Relaxed structures: P63/mmc MoTe2(0001) on P63mc GaN(10-10)

3 cells of MoTe2(0001) on 2 of GaN(10-10), with [01-10] along [1-21-3]; the film is strained by +3.6% and −2.6% in the plane and −0.1% along its normal. The learned potential PET-MAD placed the film on the substrate, for up to three pairs of terminations. DFT then relaxed up to 6 Å on each side of the interface, with the rest of the substrate held and the rest of the film rigid, and the same atoms of each slab alone.

The interface (28 Ga, 12 Mo, 28 N and 24 Te atoms), relaxed in r2SCAN+rVV10:
92
Lattice="3.1824 5.1828 0 -3.1824 5.1828 0 0 0 60.48" pbc="T T F"
N 0 3.224 7.702
N 0 8.407 7.702
Ga -0.001 5.015 7.966
Ga -0.001 10.198 7.966
Ga -1.59 2.605 8.507
Ga 1.593 2.605 8.507
N -1.592 5.841 8.581
N 1.591 5.841 8.581
N -1.59 3.223 10.427
N 1.592 3.223 10.427
Ga -1.592 5.163 10.481
Ga 1.59 5.163 10.481
N -0.002 0.646 11.345
Ga 0.001 2.606 11.335
N -0.002 5.829 11.345
Ga 0.001 7.788 11.335
Ga 0 0 13.183
N 0 3.23 13.183
Ga 0 5.183 13.183
N 0 8.413 13.183
Ga -1.591 2.591 14.102
Ga 1.591 2.591 14.102
N -1.591 5.822 14.102
N 1.591 5.822 14.102
N -1.591 3.23 15.939
N 1.591 3.23 15.939
Ga -1.591 5.183 15.939
Ga 1.591 5.183 15.939
N 0 0.639 16.858
Ga 0 2.591 16.858
N 0 5.822 16.858
Ga 0 7.774 16.858
Ga 0 0 18.695
N 0 3.23 18.695
Ga 0 5.183 18.695
N 0 8.413 18.695
Ga -1.591 2.591 19.614
Ga 1.591 2.591 19.614
N -1.591 5.822 19.614
N 1.591 5.822 19.614
N -1.593 3.237 21.451
N 1.59 3.236 21.451
Ga -1.594 5.195 21.462
Ga 1.59 5.194 21.46
Ga -0.002 2.575 22.328
Ga -0.002 7.758 22.33
N -0.004 0.635 22.358
N -0.001 5.82 22.356
N -0.002 3.262 24.208
N -0.004 8.436 24.215
Ga -0.006 0.02 24.277
Ga -0.004 5.209 24.27
Ga -1.6 7.641 24.891
Ga 1.594 7.643 24.888
N -1.597 5.829 25.064
N 1.585 5.831 25.078
Te -0.039 2.298 27.988
Te -0.049 5.732 28.008
Te -0.045 9.184 27.968
Mo 1.053 4.014 29.779
Mo -2.146 5.731 29.76
Mo 1.038 7.468 29.774
Te -0.046 2.28 31.552
Te -0.053 5.739 31.555
Te -0.043 9.195 31.561
Te 1.06 4.012 35.053
Te -2.123 5.739 35.053
Te 1.06 7.467 35.053
Mo -0.022 2.283 36.845
Mo -0.022 5.738 36.845
Mo -0.022 9.193 36.845
Te 1.059 4.009 38.637
Te -2.124 5.737 38.637
Te 1.059 7.464 38.637
Te -0.03 2.282 42.167
Te -0.03 5.737 42.167
Te -0.03 9.193 42.167
Mo 1.051 4.01 43.959
Mo -2.131 5.737 43.959
Mo 1.051 7.465 43.959
Te -0.03 2.281 45.749
Te -0.03 5.736 45.749
Te -0.03 9.192 45.749
Te 1.115 4.018 49.225
Te -2.068 5.745 49.225
Te 1.115 7.473 49.225
Mo 0.029 2.288 51.013
Mo 0.029 5.744 51.013
Mo 0.029 9.199 51.013
Te 1.114 4.014 52.8
Te -2.069 5.742 52.8
Te 1.114 7.47 52.8

The strained slab of P63/mmc MoTe2(0001) alone (12 Mo and 24 Te atoms), relaxed in r2SCAN+rVV10:
36
Lattice="3.1824 5.1828 0 -3.1824 5.1828 0 0 0 38.4" pbc="T T F"
Te -0.055 2.277 6.798
Te -0.055 5.732 6.798
Te -0.055 9.188 6.798
Mo 1.034 4.005 8.582
Mo -2.148 5.732 8.581
Mo 1.034 7.46 8.582
Te -0.054 2.277 10.368
Te -0.054 5.732 10.368
Te -0.054 9.188 10.368
Te 1.096 4.011 13.854
Te -2.087 5.739 13.854
Te 1.096 7.466 13.854
Mo 0.013 2.282 15.646
Mo 0.014 5.737 15.646
Mo 0.013 9.192 15.646
Te 1.095 4.008 17.438
Te -2.088 5.736 17.438
Te 1.095 7.463 17.438
Te 0.006 2.281 20.968
Te 0.006 5.737 20.968
Te 0.006 9.192 20.968
Mo 1.087 4.009 22.759
Mo -2.096 5.736 22.759
Mo 1.087 7.464 22.759
Te 0.006 2.28 24.549
Te 0.006 5.736 24.549
Te 0.006 9.191 24.549
Te 1.15 4.017 28.026
Te -2.032 5.744 28.026
Te 1.15 7.472 28.026
Mo 0.065 2.288 29.814
Mo 0.065 5.743 29.814
Mo 0.065 9.198 29.814
Te 1.15 4.014 31.601
Te -2.033 5.741 31.601
Te 1.15 7.469 31.601
